Relaxed structures: MgAl2Se4 on WTeS

In the stack, the two sheets are strained by up to about 3% to share a cell.

The stack (Al6Mg3S4Se12Te4W4), relaxed in r2SCAN+rVV10:
33
Lattice="6.7016 0 0 -3.3508 5.8037 0 0 0 30.4302" pbc="T T F"
Te -0.001 1.935 7.001
Te 3.35 1.935 6.997
Te -1.676 4.836 7.001
Te 1.674 4.836 7
W 0 0.001 8.896
W 1.673 2.903 8.895
W 5.025 2.901 8.895
W -0.001 5.802 8.895
S -0.003 1.935 10.376
S 3.347 1.933 10.358
S -1.677 4.835 10.376
S 1.678 4.839 10.374
Se 0.309 0.17 13.854
Se 3.663 2.107 13.868
Se 0.308 4.039 13.854
Al 4.778 0.17 14.912
Al 1.425 2.105 14.912
Al -1.924 4.04 14.913
Se 4.779 0.17 17.201
Se 1.428 2.105 17.201
Se -1.923 4.04 17.202
Mg 0.312 0.167 18.643
Mg 3.662 2.102 18.643
Mg 0.312 4.037 18.643
Se 2.546 0.17 20.089
Se -0.805 2.104 20.089
Se 2.545 4.039 20.089
Al 2.544 0.171 22.372
Al -0.807 2.105 22.372
Al 2.544 4.04 22.372
Se 0.31 0.17 23.431
Se 3.661 2.105 23.431
Se 0.31 4.039 23.431
